Relaxed structures: amorphous SiO2/HfO2 with an oxide layer of 75% Ce and 25% Nd

Each slab has the added oxide between SiO2 below and HfO2 above. Learned potentials melted, quenched and relaxed it. DFT then relaxed only its middle, for up to 12 steps.

A slab (Ce6Hf24Nd2O111Si24), relaxed in r2SCAN:
167
Lattice="10.5 0 0 0 10.5 0 0 0 29" pbc="T T F"
O 3.003 5.303 5.131
O 2.218 7.992 5.164
O 0.328 6.162 5.364
O 0.389 10.054 5.401
O 3.007 0.001 5.693
O 3.948 2.685 5.684
Si 1.937 6.441 5.669
O 8.006 0.011 5.822
O 5.602 4.932 5.911
O 9.13 8.247 5.89
Si 1.809 9.397 5.926
Si 4.059 4.326 5.976
O 8.254 5.712 6.128
Si 9.542 6.713 6.242
Si 9.46 9.825 6.185
Si 3.913 1.186 6.403
O 5.473 0.71 6.559
Si 6.841 5.403 6.908
Si 6.946 0.243 7.065
O 2.064 6.485 7.294
O 3.537 4.511 7.457
O 1.465 8.93 7.489
O 6.519 6.773 7.731
O 9.767 10.467 7.675
O 3.166 1.264 7.849
O 10.076 6.903 7.768
O 6.835 9.361 7.935
O 7.665 1.368 8.016
O 7.048 4.171 7.963
Si 1.074 7.456 8.129
Si 9.141 1.09 8.691
Si 6.793 7.977 8.79
O 10.055 2.446 8.927
Si 3.41 4.262 9.022
O 2.051 3.372 9.114
Si 3.075 0.827 9.421
O 4.885 3.683 9.425
Si 6.463 4.036 9.493
O 1.465 0.82 9.645
O 3.943 10.002 9.628
O 1.058 7.55 9.728
O 5.474 8.056 9.742
Si 0.961 2.37 9.752
O 7.919 7.673 9.927
O 8.958 0.194 10.008
O 3.156 5.485 10.064
O 6.724 5.399 10.333
O 7.193 2.921 10.413
Si 5.088 9.388 10.575
O 3.567 1.739 10.68
O 6.423 10.298 10.829
Si 7.415 6.609 11.144
Si 7.978 0.032 11.272
O 0.904 2.717 11.321
Ce 10.335 7.875 11.53
O 9.26 3.932 11.591
Si 2.858 5.33 11.657
Si 7.985 2.983 11.837
O 1.202 5.297 11.913
O 8.798 6.411 11.907
O 4.452 8.957 12.018
O 8.315 1.402 12.114
Si 3.722 2.32 12.189
Si 0.268 3.929 12.194
O 3.447 3.927 12.186
O 6.298 7.083 12.236
O 8.59 9.383 12.199
O 3.615 6.515 12.464
O 1.271 8.865 12.46
O 5.261 2.015 12.554
Si 4.843 7.543 12.791
O 7.264 3.414 13.229
O 2.816 1.663 13.364
O 0.206 3.576 13.732
Si 6.179 2.304 13.883
Ce 2.492 9.947 13.978
O 5.001 7.903 14.345
O 6.827 0.962 14.409
O 9.327 7.87 14.43
Nd 8.852 10.43 14.397
O 0.63 10.091 14.89
O 5.271 3.071 14.988
O 2.421 8.145 15.382
O 3.616 0.266 15.602
Ce 9.921 3.577 15.735
Nd 7.307 7.271 15.725
Ce 3.424 2.423 15.802
Ce 0.254 7.873 15.9
O 1.08 5.747 15.979
O 9.116 1.629 16.137
O 1.582 3.131 16.288
O 8.69 5.418 16.26
O 5.305 6.16 16.325
Hf 4.178 7.867 16.324
O 8.56 9.311 16.442
O 5.769 8.979 16.87
Hf 8.952 0.224 17.837
O 3.811 3.967 17.763
Ce 1.756 5.15 17.844
O 0.342 9.269 17.88
O 3.546 1.313 18.039
O 10.233 3.974 17.957
O 7.016 4.063 18.044
O 3.549 6.686 17.98
O 3.398 9.222 17.97
O 6.997 0.997 18.074
O 7.13 6.719 18.093
O 10.349 6.69 18.071
O 0.215 1.27 18.2
Hf 5.358 5.292 18.23
Hf 5.209 10.476 18.172
Hf 8.695 5.305 18.395
Hf 1.837 0.045 18.535
O 8.654 9.128 19.302
Hf 7.028 2.605 19.558
Hf 3.615 2.729 19.585
Hf 10.472 2.694 19.626
O 1.803 3.761 19.587
Hf 3.453 7.888 19.624
Hf 0.016 7.994 19.563
O 5.392 9.115 19.625
Hf 7.067 7.957 19.663
O 5.292 3.831 19.838
O 8.731 3.851 19.899
O 5.257 1.288 19.993
O 8.797 1.33 19.954
O 1.782 6.626 19.973
O 5.256 6.555 19.974
O 1.783 9.144 19.968
O 1.88 1.31 20.109
O 8.781 6.629 20.086
O 0.036 2.46 21.709
O 3.538 2.458 21.712
O 7.035 2.459 21.709
O 0.045 7.706 21.693
O 3.538 7.706 21.696
O 7.041 7.709 21.695
O 0.04 5.178 21.893
O 3.541 5.176 21.895
O 7.04 5.179 21.887
O 0.041 10.432 21.897
O 3.539 10.431 21.9
O 7.038 10.432 21.903
Hf 1.79 1.047 22.191
Hf 5.289 1.048 22.195
Hf 8.79 1.048 22.192
Hf 1.791 6.293 22.175
Hf 5.29 6.295 22.174
Hf 8.79 6.297 22.174
Hf 0.038 3.712 23.291
Hf 3.54 3.711 23.294
Hf 7.039 3.714 23.289
Hf 0.041 8.955 23.281
Hf 3.539 8.954 23.283
Hf 7.04 8.957 23.285
O 5.293 7.663 23.647
O 8.792 7.664 23.647
O 1.785 2.413 23.666
O 5.291 2.416 23.669
O 8.787 2.418 23.665
O 1.79 4.856 23.709
O 5.291 4.86 23.709
O 8.787 4.862 23.707
O 1.789 7.657 23.651
O 1.79 10.1 23.713
O 5.286 10.103 23.718
O 8.793 10.104 23.713

A slab (Ce6Hf24Nd2O111Si24), relaxed in r2SCAN:
167
Lattice="10.5 0 0 0 10.5 0 0 0 29" pbc="T T F"
O 2.867 2.865 5.127
O 5.545 3.432 5.093
O 0.218 3.483 5.089
O 0.972 0.906 5.225
O 7.656 1.917 5.162
O 0.403 8.743 5.282
O 8.999 10.304 5.282
O 10.279 6.094 5.399
O 8.203 4.44 5.498
Si 1.363 2.436 5.615
Si 7.058 3.302 5.71
Si 9.795 4.607 5.849
O 2.228 7.192 5.812
Si 0.024 10.211 5.803
Si 7.805 0.562 6.027
Si 4.264 2.882 5.973
Si 0.621 7.326 6.022
O 6.435 10.212 6.023
O 4.045 9.175 6.272
O 4.459 1.349 6.502
Si 3.308 7.849 6.82
Si 5.028 10.358 6.805
O 4.31 6.599 7.11
O 1.403 2.57 7.237
O 4.238 3.925 7.23
O 6.815 3.069 7.281
O 0.079 10.281 7.441
O 10.083 4.404 7.461
O 8.265 0.832 7.572
O 2.075 5.135 7.642
O 0.199 7.421 7.607
Si 3.682 5.298 7.864
Si 1.043 3.939 8.037
O 2.537 8.238 8.209
O 5.268 10.115 8.384
Si 9.358 0.05 8.493
Si 7.157 3.507 8.796
Si 1.131 7.802 8.884
O 7.341 5.113 8.974
O 8.664 9.166 9.035
O 8.601 2.958 9.321
O 3.928 5.455 9.437
O 1.032 3.927 9.648
O 5.118 7.803 9.625
O 1.285 6.514 9.816
Si 5.174 9.432 9.841
O 9.792 0.836 9.859
O 6.072 3.003 9.927
O 0.784 9.018 9.889
Si 7.985 5.589 10.411
Si 7.928 8.702 10.409
Si 4.413 6.612 10.462
O 7.552 7.133 10.487
Si 9.1 2.115 10.604
Si 0.665 5.245 10.588
O 9.58 5.512 10.564
O 6.607 9.626 10.589
O 3.945 10.099 10.661
O 3.303 7.521 11.262
Ce 1.9 10.071 11.354
O 10.21 2.819 11.528
Si 6.649 3.11 11.481
O 7.431 4.553 11.547
O 7.795 1.923 11.569
O 4.962 5.662 11.656
O 8.895 8.888 11.694
O 2.397 2.599 12.029
O 1.308 5.227 12.078
Si 0.877 2.367 12.569
O 0.744 0.755 12.709
O 5.572 2.964 12.677
Ce 3.68 4.217 12.715
Si 3.594 7.899 12.826
O 2.287 8.809 13.117
Si 8.757 8.393 13.226
O 5.024 8.487 13.253
O 8.569 6.787 13.53
O 3.263 6.475 13.611
O 10.268 8.648 13.836
O 0.623 3.179 13.946
O 7.749 9.351 14.045
Nd 0.927 6.517 14.062
O 3.761 3.915 14.909
Hf 5.856 9.479 14.915
O 6.204 5.067 14.978
O 4.39 0.605 15.131
Hf 7.837 6.096 15.333
Nd 5.671 2.62 15.473
Ce 4.512 6.538 15.527
O 9.519 1.04 15.602
O 3.896 8.594 15.642
Hf 9.978 9.552 15.635
Hf 10.307 2.854 15.711
O 6.415 7.685 15.677
O 9.045 4.447 15.802
O 2.004 5.687 15.874
O 6.876 0.413 16.051
O 9.203 7.652 16.053
O 1.28 9.525 16.287
Hf 3.197 10.304 16.522
O 1.5 2.731 16.699
Hf 2.898 4.18 16.901
O 7.095 2.823 17.373
O 4.34 5.631 17.436
Hf 8.12 1.003 17.466
O 4.402 2.77 17.469
O 7.447 5.991 17.48
O 9.255 9.669 17.645
O 4.605 9.826 17.726
O 9.598 2.556 17.75
O 9.886 5.951 17.98
Hf 8.669 7.663 18.047
Hf 8.537 4.316 18.162
O 2.029 0.592 18.378
O 1.906 4.477 18.727
O 1.799 7.634 18.889
O 6.973 8.19 18.896
O 6.992 0.737 19.049
Ce 0.924 2.456 19.181
Hf 5.633 2.602 19.178
Ce 5.65 6.083 19.2
Ce 0.859 9.484 19.153
Hf 0.76 6.026 19.385
Hf 5.619 9.664 19.374
O 7.066 4.235 19.476
O 10.171 0.819 19.794
O 9.918 4.249 19.816
O 9.812 7.772 19.778
O 4.598 0.948 19.9
O 4.553 4.232 19.854
O 4.597 7.872 19.88
O 0.567 2.572 21.485
O 5.816 2.571 21.483
O 0.568 6.072 21.486
O 5.818 6.073 21.486
O 0.568 9.571 21.485
O 5.818 9.571 21.486
O 3.289 2.57 21.68
O 8.539 2.569 21.679
O 3.289 6.068 21.68
O 8.54 6.068 21.681
O 3.29 9.567 21.681
O 8.539 9.569 21.681
Hf 4.402 0.819 21.968
Hf 9.653 0.819 21.968
Hf 4.403 4.318 21.968
Hf 9.655 4.318 21.969
Hf 4.404 7.818 21.97
Hf 9.653 7.819 21.969
Hf 1.817 2.567 23.069
Hf 7.066 2.567 23.069
Hf 1.817 6.067 23.071
Hf 7.068 6.067 23.07
Hf 1.818 9.565 23.07
Hf 7.067 9.566 23.069
O 0.521 0.821 23.442
O 5.771 0.822 23.442
O 0.521 4.321 23.443
O 5.772 4.321 23.441
O 0.521 7.822 23.445
O 5.771 7.821 23.444
O 2.963 0.817 23.491
O 8.213 0.817 23.491
O 2.963 4.317 23.494
O 8.213 4.317 23.493
O 2.962 7.815 23.493
O 8.212 7.816 23.493

A slab (Ce6Hf24Nd2O111Si24), relaxed in r2SCAN:
167
Lattice="10.5 0 0 0 10.5 0 0 0 29" pbc="T T F"
O 1.528 5.65 5.001
O 10.086 7.745 5.1
O 4.692 8.739 5.141
O 2.846 0.21 5.249
O 2.357 2.89 5.202
O 7.409 8.107 5.188
O 0.362 1.265 5.276
O 3.949 4.829 5.625
O 2.122 8.178 5.62
Si 0.961 7.053 5.682
O 8.904 10.155 5.67
Si 1.901 1.433 5.764
Si 2.369 4.428 5.755
Si 8.849 8.543 5.821
Si 3.306 9.261 5.848
O 8.444 2.309 5.901
O 6.804 4.389 5.914
Si 5.981 8.136 5.952
Si 9.491 1.085 6.121
Si 5.364 5.053 6.395
O 5.612 6.641 6.435
Si 8.04 3.655 6.725
O 9.398 4.539 6.976
O 1.598 4.3 7.211
O 0.579 6.617 7.199
O 6.166 9.104 7.259
O 1.927 1.31 7.397
O 8.875 8.168 7.395
O 3.611 9.394 7.447
O 9.86 1.13 7.708
Si 0.256 5.11 7.714
O 5.057 4.369 7.826
O 7.438 3.297 8.202
Si 4.966 9.235 8.338
Si 0.757 1.27 8.513
O 7.33 6.05 8.557
Si 6.491 4.543 8.727
Si 8.22 7.488 8.738
O 4.839 7.822 9.152
O 0.004 4.918 9.3
O 0.931 10.344 9.335
O 5.11 10.463 9.362
O 9.583 7.23 9.598
O 0.819 2.396 9.666
O 7.471 8.531 9.747
O 6.215 4.335 10.282
Si 9.848 5.881 10.425
Si 4.62 7.518 10.722
O 3.119 6.874 10.854
Si 0.497 10.049 10.862
O 9.403 9.913 10.983
Si 5.22 10.44 10.992
O 8.445 5.502 11.125
Si 7.928 9.252 11.178
Si 0.999 2.428 11.298
Si 6.842 5.309 11.426
O 5.803 6.598 11.37
O 6.796 10.427 11.391
O 0.538 6.165 11.524
O 1.302 8.759 11.505
O 4.585 8.975 11.472
O 4.325 1.065 11.673
Si 1.793 7.209 11.727
O 1.001 0.825 11.761
O 2.359 3.143 11.817
O 10.36 3.278 12.081
O 7.935 8.305 12.464
O 6.825 4.582 12.831
Hf 3.73 2.306 13.139
O 2.176 7.024 13.27
Ce 0.807 4.395 13.709
O 4.122 4.412 13.682
O 5.599 2.532 13.79
Ce 2.869 9.44 14.028
Si 5.801 4.202 14.056
O 4.588 8.209 14.11
O 1.823 2.289 14.275
O 3.997 0.688 14.423
Nd 6.854 8.251 14.42
O 5.732 5.903 14.628
Hf 3.685 6.37 14.72
O 9.905 4.495 15.24
O 2.063 5.186 15.268
O 6.584 3.765 15.513
O 10.078 1.441 15.636
Si 1.222 1.564 15.617
O 2.547 8.154 15.622
O 7.115 10.328 15.647
O 1.823 0.076 15.769
O 9.679 8.806 16.024
Ce 5.451 1.521 16.14
O 7.663 6.937 16.12
Hf 8.823 0.024 16.582
O 4.124 6.224 16.643
O 4.233 3.213 16.671
O 1.347 2.663 16.82
Ce 6.279 5.399 16.823
Ce 9.799 6.787 16.781
Hf 9.813 3.322 17.035
O 4.309 10.099 17.276
Hf 2.436 9.255 17.435
O 8.349 1.887 17.473
Ce 2.686 4.528 17.482
O 0.509 5.088 17.65
O 8.388 4.74 17.665
O 1.184 7.672 17.964
O 5.607 1.46 18.296
O 1.453 0.204 18.367
O 8.53 10.041 18.537
O 4.997 5.174 18.741
O 8.634 7.044 18.767
O 10.15 2.873 19.049
O 3.577 8.496 19.147
Hf 4.96 10.195 19.242
O 2.668 3.219 19.254
Hf 8.425 1.574 19.562
O 6.178 8.509 19.554
Hf 1.383 1.659 19.667
Hf 8.444 5.063 19.677
Nd 4.983 3.019 19.848
O 7.402 3.33 19.797
Hf 4.856 6.929 19.822
Hf 1.129 7.114 19.887
Hf 8.398 8.611 19.948
O 3.439 0.723 20.242
O 6.744 0.523 20.347
O 3.02 6.137 20.304
O 10.313 8.497 20.328
O 10.129 0.775 20.398
O 10.293 5.674 20.351
O 6.762 5.951 20.375
O 1.452 1.949 21.955
O 4.953 1.948 21.957
O 8.455 1.951 21.957
O 1.455 7.198 21.955
O 4.954 7.198 21.952
O 8.453 7.2 21.954
O 1.458 4.672 22.151
O 4.956 4.671 22.152
O 8.456 4.673 22.15
O 1.46 9.923 22.153
O 4.956 9.922 22.153
O 8.456 9.924 22.151
Hf 3.208 0.537 22.442
Hf 6.706 0.537 22.442
Hf 10.208 0.537 22.44
Hf 3.206 5.786 22.439
Hf 6.706 5.787 22.438
Hf 10.207 5.787 22.437
Hf 1.456 3.2 23.54
Hf 4.956 3.201 23.541
Hf 8.456 3.201 23.54
Hf 4.956 8.449 23.539
Hf 1.457 8.45 23.539
Hf 8.455 8.451 23.539
O 3.204 1.909 23.912
O 6.706 1.908 23.912
O 10.206 1.905 23.912
O 3.208 7.158 23.909
O 6.704 7.157 23.909
O 10.205 7.155 23.909
O 3.206 4.35 23.969
O 6.707 4.349 23.966
O 10.206 4.346 23.962
O 3.207 9.599 23.971
O 6.706 9.598 23.967
O 10.207 9.595 23.963

A slab (Ce6Hf24Nd2O111Si24), relaxed in r2SCAN:
167
Lattice="10.5 0 0 0 10.5 0 0 0 30" pbc="T T F"
O 2.196 9.582 5.464
O 3.457 1.497 5.603
O 4.907 9.695 5.623
O 2.229 6.995 5.749
O 3.56 4.339 5.846
O 10.252 8.343 5.98
Si 3.481 10.419 6.034
Si 1.383 8.343 6.183
O 7.583 8.795 6.234
Si 3.714 2.834 6.533
Si 2.72 5.62 6.513
O 10.402 2.577 6.744
Si 6.082 9.27 6.699
O 9.355 0.16 6.819
O 1.267 4.969 6.834
Si 9.071 9.065 6.89
O 5.261 2.635 7.054
O 6.335 0.138 7.514
Si 0.986 3.529 7.508
Si 9.438 1.567 7.6
O 2.467 2.821 7.63
O 5.471 8.047 7.563
O 3.37 10.364 7.675
O 7.912 2.169 7.753
O 3.667 6.087 7.759
O 1.453 8.596 7.789
Si 6.341 1.71 7.87
O 9.073 8.654 8.479
Si 4.519 7.212 8.572
Si 2.511 9.425 8.693
O 0.241 3.894 8.881
O 10.253 1.353 8.994
O 9.43 6.233 9.22
O 3.45 8.221 9.283
O 5.928 1.886 9.421
Si 8.901 7.615 9.783
O 1.777 10.306 9.793
Si 9.935 4.85 9.871
O 4.99 6.587 9.978
Si 0.718 0.96 10.224
O 8.511 4.254 10.327
O 7.538 6.884 10.45
O 6.028 4.34 10.525
Si 5.639 2.768 10.733
O 1.532 2.233 10.767
Si 7.342 5.257 10.914
O 9.794 8.27 10.99
O 4.086 2.556 11.141
O 0.287 5.109 11.203
O 2.561 6.378 11.3
Si 4.137 6.848 11.368
O 10.351 0.331 11.458
O 4.069 8.428 11.792
Si 2.657 2.592 11.91
O 6.562 2.208 11.95
Si 10.402 9.302 12.101
Si 1.565 5.42 12.152
O 2.416 4.091 12.453
O 7.542 5.238 12.525
O 4.916 6.029 12.497
O 1.523 9.195 12.473
Si 3.035 8.766 12.994
O 2.396 1.633 13.18
Si 6.287 2.215 13.545
O 0.802 5.867 13.526
O 9.608 9.41 13.482
O 4.927 3.05 13.88
O 10.269 2.967 13.853
Hf 5.821 4.994 13.869
O 2.869 7.454 13.882
O 3.789 9.896 13.914
O 6.226 0.675 14.012
Ce 9.272 4.856 14.087
Ce 0.524 1.025 14.178
O 7.37 3.178 14.314
Si 5.136 10.251 14.782
O 6.96 6.109 15.018
O 5.966 8.954 15.262
O 4.494 5.268 15.372
Ce 1.484 7.134 15.481
Nd 8.404 9.03 15.627
O 1.094 9.302 15.59
O 9.46 0.717 15.689
O 9.696 6.907 15.706
O 4.433 0.603 16.003
Nd 3.576 3.183 15.99
O 9.207 4.418 16.098
O 1.637 1.264 16.209
Ce 5.337 7.01 16.393
O 3.319 8.074 16.415
Ce 7.864 2.636 16.699
Hf 2.739 9.964 16.69
O 5.771 2.834 16.807
O 2.11 5.226 16.822
O 7.145 0.622 16.89
Hf 10.463 0.516 17.445
O 7.472 7.424 17.387
Hf 9.153 5.995 17.525
O 9.496 9.249 17.714
O 9.926 2.381 17.834
O 0.783 7.144 18.024
Hf 5.485 1.02 18.06
O 3.728 2.462 18.17
O 7.727 4.653 18.208
O 4.076 9.989 18.247
Si 1.568 5.7 18.292
O 1.49 9.896 18.323
O 5.027 7.12 18.476
O 0.24 4.812 18.659
O 6.71 9.891 19.1
O 6.984 2.09 19.239
O 9.046 6.996 19.335
O 2.761 5.839 19.372
Hf 7.131 7.856 19.354
Hf 10.415 8.608 19.419
O 9.654 0.572 19.58
Ce 0.132 2.797 19.87
Hf 7.042 4.164 19.996
Hf 3.549 2.6 20.104
Hf 3.172 10.036 20.051
O 4.736 0.985 20.181
O 2.061 1.187 20.154
O 6.389 6.137 20.204
Hf 7.764 0.442 20.311
Hf 4.383 6.541 20.297
O 5.13 3.829 20.617
O 1.698 8.685 20.606
O 8.586 8.98 20.608
O 8.731 3.422 20.727
O 1.868 3.641 20.695
O 4.931 8.454 20.652
O 0.007 4.944 22.317
O 3.506 4.943 22.318
O 7.008 4.945 22.317
O 0.006 10.193 22.299
O 3.503 10.191 22.299
O 7.005 10.192 22.301
O 0.008 2.421 22.508
O 3.511 2.419 22.507
O 7.01 2.421 22.509
O 0.007 7.666 22.5
O 3.508 7.667 22.502
O 7.007 7.666 22.501
Hf 1.76 3.535 22.803
Hf 5.259 3.535 22.804
Hf 8.758 3.537 22.803
Hf 1.758 8.784 22.784
Hf 5.258 8.783 22.783
Hf 8.758 8.782 22.784
Hf 0.009 0.946 23.887
Hf 3.509 0.945 23.887
Hf 7.01 0.946 23.888
Hf 0.007 6.202 23.897
Hf 3.507 6.204 23.898
Hf 7.007 6.203 23.898
O 1.759 2.096 24.323
O 5.261 2.096 24.326
O 8.759 2.095 24.325
O 1.756 4.911 24.272
O 5.257 4.911 24.272
O 8.756 4.911 24.273
O 1.756 7.352 24.317
O 5.257 7.353 24.319
O 8.757 7.352 24.319
O 1.759 10.158 24.252
O 5.256 10.157 24.25
O 8.761 10.156 24.252

A slab (Ce6Hf24Nd2O111Si24), relaxed in r2SCAN:
167
Lattice="10.5 0 0 0 10.5 0 0 0 30" pbc="T T F"
O 2.8 1.732 5.382
O 3.78 4.45 5.476
O 2.109 9.531 5.615
O 5.702 6.305 5.73
O 2.849 6.98 5.807
Si 4.111 5.93 6.126
Si 3.501 2.99 6.165
O 8.087 7.658 6.201
Si 2.239 0.499 6.313
O 0.204 7.961 6.513
Si 1.842 8.138 6.456
O 8.111 5.045 6.603
Si 7.133 6.383 6.603
O 0.777 1.049 6.74
O 4.866 2.257 6.655
O 9.102 10.183 6.718
O 8.94 2.442 7.028
Si 9.228 8.556 6.97
Si 9.775 1.052 7.327
O 2.535 3.349 7.429
O 3.264 0.193 7.594
Si 8.142 3.76 7.628
O 4.159 5.885 7.75
O 6.579 3.515 7.906
O 2.259 8.384 8.025
Si 5.511 2.351 8.129
O 6.653 6.576 8.145
O 4.837 8.443 8.159
Si 3.508 9.333 8.488
Si 5.133 6.892 8.593
O 8.918 8.432 8.561
O 6.283 1.079 8.775
O 9.939 0.973 8.947
Si 2.794 3.078 8.998
O 8.663 4.085 9.139
O 4.367 2.756 9.198
O 1.771 1.971 9.505
O 2.591 4.526 9.696
O 3.408 9.908 9.968
O 4.689 6.377 10.072
Si 8.756 8.563 10.14
Si 0.348 1.602 10.18
O 0.002 5.65 10.184
Si 6.785 0.62 10.331
O 7.961 9.971 10.389
Si 9.524 4.398 10.46
Si 3.289 5.657 10.642
O 2.223 6.892 10.727
O 10.307 8.298 10.652
O 10.261 2.996 10.815
O 7.874 7.345 10.76
O 7.246 2.032 10.94
Si 0.619 6.919 10.99
O 5.524 0.006 11.185
Si 3.904 0.238 11.297
O 0.623 0.578 11.414
Ce 6.032 3.797 11.409
O 3.616 1.797 11.604
O 8.51 4.912 11.645
O 3.738 4.801 11.935
Si 7.722 6.371 12.058
O 6.28 5.744 12.301
O 2.943 9.996 12.421
O 0.439 6.657 12.573
Si 1.412 10.48 12.724
O 5.589 2.989 13.095
O 8.148 7.263 13.322
O 0.603 9.212 13.343
Ce 3.397 3.145 13.513
O 1.479 1.203 13.846
Si 0.796 7.635 13.817
O 2.271 7.397 14.391
O 1.814 3.96 14.649
Si 8.53 7.139 14.925
O 8.543 5.396 15.014
O 10.225 7.291 14.986
O 4.846 4.268 15.217
O 8.469 8.872 15.284
Si 1.965 1.135 15.465
O 3.368 1.905 15.544
O 1.887 10.052 15.766
O 4.803 9.348 15.895
Nd 10.201 4.079 15.966
Ce 6.546 4.953 16.118
O 7.293 7.069 16.142
Ce 3.086 8.182 16.198
O 0.863 1.769 16.498
Ce 6.71 9.361 16.642
Ce 10.113 9.627 16.552
O 8.113 0.541 16.748
O 7.997 3.373 16.675
Nd 3.069 4.301 16.665
O 4.406 6.421 16.876
O 1.131 5.442 16.984
O 0.892 8.137 17.206
Hf 8.074 2.036 18.13
O 8.934 8.572 18.211
O 9.983 3.032 18.343
O 6.068 2.762 18.423
O 5.999 0.145 18.499
O 9.967 0.403 18.547
O 2.862 2.802 18.502
O 2.953 7.958 18.542
O 6.396 5.474 18.575
Hf 1.142 6.642 18.649
O 6.251 8.044 18.582
O 2.764 0.273 18.659
O 9.68 5.821 18.705
O 2.907 5.462 18.799
Hf 1.072 1.617 18.861
Hf 4.503 1.502 19.006
Hf 4.599 6.773 18.978
Hf 7.967 6.888 19.028
O 8.077 3.038 20.026
O 0.839 8.299 19.991
Hf 6.306 4.072 20.124
Hf 9.782 4.242 20.089
Hf 2.666 9.345 20.114
Hf 9.629 9.546 20.095
Hf 2.785 4.086 20.235
Hf 6.26 9.454 20.18
O 1.025 2.995 20.346
O 4.535 2.955 20.444
O 4.505 8.282 20.41
O 7.967 0.243 20.543
O 1.034 5.518 20.54
O 8.004 8.191 20.522
O 1.011 0.299 20.578
O 4.537 0.296 20.625
O 4.639 5.494 20.602
O 7.991 5.496 20.618
O 2.768 4.372 22.257
O 6.267 4.37 22.259
O 9.767 4.372 22.261
O 2.768 9.62 22.258
O 6.267 9.621 22.259
O 9.766 9.622 22.257
O 2.768 1.647 22.454
O 6.268 1.648 22.456
O 9.767 1.649 22.455
O 2.768 6.898 22.456
O 6.269 6.897 22.455
O 9.769 6.9 22.452
Hf 1.016 0.536 22.74
Hf 4.518 0.535 22.742
Hf 8.016 0.537 22.742
Hf 1.017 5.786 22.743
Hf 4.517 5.786 22.743
Hf 8.018 5.785 22.743
Hf 2.768 3.121 23.841
Hf 6.267 3.123 23.843
Hf 9.768 3.121 23.843
Hf 2.768 8.372 23.843
Hf 6.269 8.37 23.842
Hf 9.768 8.371 23.841
O 1.021 4.416 24.215
O 4.514 4.416 24.216
O 8.014 4.417 24.217
O 1.016 9.666 24.213
O 4.517 9.666 24.216
O 8.016 9.666 24.215
O 1.017 1.975 24.266
O 4.517 1.975 24.267
O 8.018 1.977 24.268
O 1.016 7.225 24.267
O 4.518 7.225 24.267
O 8.02 7.225 24.268
